Relaxed structures: bilayer Ca2N

The layers stand free in vacuum.

One layer alone (Ca2N), relaxed in r2SCAN+rVV10:
3
Lattice="3.5907 0 0 -1.7953 3.1096 0 0 0 25.92" pbc="T T F"
Ca 0 2.073 14.847
N 0 0 16.098
Ca 1.795 1.037 17.346
